Relaxed structures: Pm-3m FeRh(100) on P3121 Te(10-10)

6 cells of FeRh(100) on 2 of Te(10-10), with [010] along [0001]; the film is strained by −0.2% and −0.3% in the plane and +0.3% along its normal. The learned potential PET-MAD placed the film on the substrate, for up to three pairs of terminations. DFT then relaxed up to 6 Å on each side of the interface, with the rest of the substrate held and the rest of the film rigid, and the same atoms of each slab alone.

The interface (24 Fe, 24 Rh and 36 Te atoms), relaxed in r2SCAN+rVV10:
84
Lattice="0 5.9503 0 -8.9331 0 0 0 0 48" pbc="T T F"
Te -6.184 5.838 7.012
Te -1.718 5.838 7.012
Te -7.864 1.902 7.925
Te -3.398 1.902 7.925
Te -6.116 3.876 9.037
Te -1.65 3.876 9.037
Te -8.361 5.936 10.933
Te -3.894 5.936 10.933
Te -5.651 1.983 11.946
Te -1.185 1.983 11.946
Te -8.341 3.967 12.972
Te -3.874 3.967 12.972
Te -6.107 0 14.788
Te -1.641 0 14.788
Te -7.885 1.983 15.814
Te -3.418 1.983 15.814
Te -6.107 3.967 16.84
Te -1.641 3.967 16.84
Te -8.341 0 18.656
Te -3.874 0 18.656
Te -5.651 1.983 19.682
Te -1.185 1.983 19.682
Te -8.341 3.967 20.709
Te -3.874 3.967 20.709
Te -6.107 0 22.524
Te -1.641 0 22.524
Te -7.885 1.983 23.551
Te -3.418 1.983 23.551
Te -5.689 4.444 24.78
Te -1.239 4.436 24.773
Te -4.246 0.729 25.948
Te -8.73 0.79 25.894
Te -5.877 5.776 28.546
Te -7.194 2.799 28.562
Te -3.317 2.821 28.662
Te -0.852 5.739 28.746
Fe -8.1 1.145 30.401
Fe -5.004 1.478 30.385
Fe -5.015 4.103 30.395
Fe -8.107 4.407 30.421
Fe -2.123 1.324 30.505
Fe -2.12 4.253 30.53
Rh -0.596 2.781 32.032
Rh -6.567 5.756 32.042
Rh -3.608 5.762 32.026
Rh -6.557 2.78 32.056
Rh -3.581 2.785 32.103
Rh -0.623 5.762 32.082
Fe -8.046 1.299 33.492
Fe -5.089 1.287 33.497
Fe -2.101 1.293 33.516
Fe -8.046 4.269 33.49
Fe -5.089 4.279 33.497
Fe -2.1 4.275 33.514
Rh -6.568 2.784 35.021
Rh -3.593 2.784 35.028
Rh -0.607 2.784 35.016
Rh -6.569 5.759 35.021
Rh -3.594 5.759 35.019
Rh -0.607 5.759 35.025
Fe -8.056 1.296 36.523
Fe -5.079 1.296 36.523
Fe -2.101 1.296 36.523
Fe -8.056 4.271 36.523
Fe -5.079 4.271 36.523
Fe -2.101 4.271 36.523
Rh -6.567 2.784 38.019
Rh -3.59 2.784 38.019
Rh -0.612 2.784 38.019
Rh -6.567 5.759 38.019
Rh -3.59 5.759 38.019
Rh -0.612 5.759 38.019
Fe -8.056 1.296 39.516
Fe -5.079 1.296 39.516
Fe -2.101 1.296 39.516
Fe -8.056 4.271 39.516
Fe -5.079 4.271 39.516
Fe -2.101 4.271 39.516
Rh -6.567 2.784 41.013
Rh -3.59 2.784 41.013
Rh -0.612 2.784 41.013
Rh -6.567 5.759 41.013
Rh -3.59 5.759 41.013
Rh -0.612 5.759 41.013

The strained slab of Pm-3m FeRh(100) alone (24 Fe and 24 Rh atoms), relaxed in r2SCAN+rVV10:
48
Lattice="0 5.9503 0 -8.9331 0 0 0 0 24" pbc="T T F"
Fe -8.102 1.301 6.806
Fe -5.124 1.301 6.806
Fe -2.146 1.301 6.806
Fe -8.102 4.276 6.806
Fe -5.124 4.276 6.806
Fe -2.146 4.276 6.806
Rh -6.614 2.788 8.233
Rh -3.636 2.788 8.233
Rh -0.658 2.788 8.233
Rh -6.614 5.764 8.233
Rh -3.636 5.764 8.233
Rh -0.658 5.764 8.233
Fe -8.102 1.301 9.754
Fe -5.124 1.301 9.754
Fe -2.147 1.301 9.754
Fe -8.102 4.276 9.754
Fe -5.124 4.276 9.754
Fe -2.147 4.276 9.754
Rh -6.613 2.789 11.241
Rh -3.636 2.789 11.241
Rh -0.658 2.789 11.241
Rh -6.613 5.764 11.241
Rh -3.636 5.764 11.241
Rh -0.658 5.764 11.241
Fe -8.102 1.301 12.748
Fe -5.124 1.301 12.748
Fe -2.147 1.301 12.748
Fe -8.102 4.276 12.748
Fe -5.124 4.276 12.748
Fe -2.147 4.276 12.748
Rh -6.613 2.789 14.245
Rh -3.635 2.789 14.245
Rh -0.658 2.789 14.245
Rh -6.613 5.764 14.245
Rh -3.635 5.764 14.245
Rh -0.658 5.764 14.245
Fe -8.102 1.301 15.741
Fe -5.124 1.301 15.741
Fe -2.147 1.301 15.741
Fe -8.102 4.276 15.741
Fe -5.124 4.276 15.741
Fe -2.147 4.276 15.741
Rh -6.613 2.789 17.238
Rh -3.635 2.789 17.238
Rh -0.658 2.789 17.238
Rh -6.613 5.764 17.238
Rh -3.635 5.764 17.238
Rh -0.658 5.764 17.238

The strained slab of Pm-3m FeRh(100) alone (24 Fe and 24 Rh atoms), relaxed in r2SCAN+rVV10:
48
Lattice="0 5.9503 0 -8.9331 0 0 0 0 24" pbc="T T F"
Rh -8.255 0.019 6.87
Rh -5.277 0.019 6.87
Rh -2.299 0.019 6.87
Rh -8.255 2.994 6.87
Rh -5.277 2.994 6.87
Rh -2.299 2.994 6.87
Fe -6.766 1.507 8.182
Fe -3.789 1.507 8.182
Fe -0.811 1.507 8.182
Fe -6.766 4.482 8.182
Fe -3.789 4.482 8.182
Fe -0.811 4.482 8.182
Rh -8.255 0.019 9.767
Rh -5.278 0.019 9.767
Rh -2.3 0.019 9.767
Rh -8.255 2.994 9.767
Rh -5.278 2.994 9.767
Rh -2.3 2.994 9.767
Fe -6.766 1.507 11.23
Fe -3.789 1.507 11.23
Fe -0.811 1.507 11.23
Fe -6.766 4.482 11.23
Fe -3.789 4.482 11.23
Fe -0.811 4.482 11.23
Rh -8.255 0.019 12.748
Rh -5.278 0.019 12.748
Rh -2.3 0.019 12.748
Rh -8.255 2.994 12.748
Rh -5.278 2.994 12.748
Rh -2.3 2.994 12.748
Fe -6.766 1.507 14.245
Fe -3.789 1.507 14.245
Fe -0.811 1.507 14.245
Fe -6.766 4.482 14.245
Fe -3.789 4.482 14.245
Fe -0.811 4.482 14.245
Rh -8.255 0.019 15.741
Rh -5.278 0.019 15.741
Rh -2.3 0.019 15.741
Rh -8.255 2.994 15.741
Rh -5.278 2.994 15.741
Rh -2.3 2.994 15.741
Fe -6.766 1.507 17.238
Fe -3.789 1.507 17.238
Fe -0.811 1.507 17.238
Fe -6.766 4.482 17.238
Fe -3.789 4.482 17.238
Fe -0.811 4.482 17.238
